Relaxed structures: Pm-3m ZrRu(110) on I4/mmm In(001)

3 cells of ZrRu(110) on 4 of In(001), with [1-10] along [110]; the film is strained by +1.6% and −4.2% in the plane and +0.2% along its normal. The learned potential PET-MAD placed the film on the substrate, for up to three pairs of terminations. DFT then relaxed up to 6 Å on each side of the interface, with the rest of the substrate held and the rest of the film rigid, and the same atoms of each slab alone.

The interface (20 In, 15 Ru and 15 Zr atoms), relaxed in r2SCAN+rVV10:
50
Lattice="3.307 3.307 0 -6.614 6.614 0 0 0 34.56" pbc="T T F"
In -3.306 3.306 6.697
In 0.001 3.306 6.697
In -6.613 6.613 6.697
In -3.306 6.613 6.697
In -1.652 4.955 9.055
In 1.655 4.955 9.055
In -4.959 8.262 9.055
In -1.652 8.262 9.055
In 0 0 11.412
In -3.307 3.307 11.412
In 0 3.307 11.412
In -3.307 6.614 11.412
In -4.928 8.139 13.508
In -1.779 1.797 13.55
In -4.799 4.983 13.665
In -1.579 5.268 14.322
In 1.751 3.056 15.931
In -1.12 2.643 16.343
In -5.276 6.634 16.314
In -3.648 4.159 16.362
Ru -0.104 1.1 18.642
Zr 0.464 3.908 18.597
Zr -1.822 6.001 18.558
Zr -3.929 8.278 18.578
Ru -2.335 3.3 18.705
Ru -4.527 5.485 18.687
Zr -1.206 2.208 20.925
Ru 1.548 2.762 20.884
Zr -3.434 4.395 20.936
Ru -0.675 4.956 20.908
Zr -5.62 6.619 20.917
Ru -2.871 7.153 20.898
Ru -0.113 1.1 23.224
Ru -2.318 3.305 23.224
Zr 0.438 3.856 23.224
Ru -4.523 5.509 23.224
Zr -1.767 6.06 23.224
Zr -3.971 8.265 23.224
Zr -1.213 2.203 25.569
Ru 1.541 2.754 25.552
Zr -3.418 4.407 25.569
Ru -0.664 4.958 25.552
Zr -5.622 6.612 25.569
Ru -2.868 7.163 25.552
Ru -0.113 1.099 27.643
Ru -2.317 3.304 27.643
Ru -4.522 5.509 27.643
Zr 0.443 3.857 27.895
Zr -1.762 6.062 27.895
Zr -3.966 8.266 27.895

The strained slab of Pm-3m ZrRu(110) alone (15 Ru and 15 Zr atoms), relaxed in r2SCAN+rVV10:
30
Lattice="3.307 3.307 0 -6.614 6.614 0 0 0 22.4" pbc="T T F"
Zr 0.431 3.868 6.555
Zr -1.773 6.073 6.555
Zr -3.978 8.278 6.555
Ru -0.12 1.112 6.758
Ru -2.325 3.317 6.758
Ru -4.53 5.521 6.758
Zr -1.222 2.215 8.878
Ru 1.533 2.766 8.886
Zr -3.427 4.419 8.878
Ru -0.671 4.971 8.886
Zr -5.632 6.624 8.878
Ru -2.876 7.175 8.886
Ru -0.12 1.112 11.197
Ru -2.325 3.317 11.197
Zr 0.431 3.868 11.197
Ru -4.529 5.522 11.197
Zr -1.774 6.073 11.197
Zr -3.978 8.278 11.197
Zr -1.22 2.215 13.541
Ru 1.534 2.766 13.524
Zr -3.425 4.42 13.541
Ru -0.67 4.971 13.524
Zr -5.629 6.624 13.541
Ru -2.875 7.176 13.524
Ru -0.12 1.112 15.615
Ru -2.324 3.317 15.615
Ru -4.529 5.521 15.615
Zr 0.436 3.869 15.867
Zr -1.769 6.074 15.867
Zr -3.973 8.279 15.867
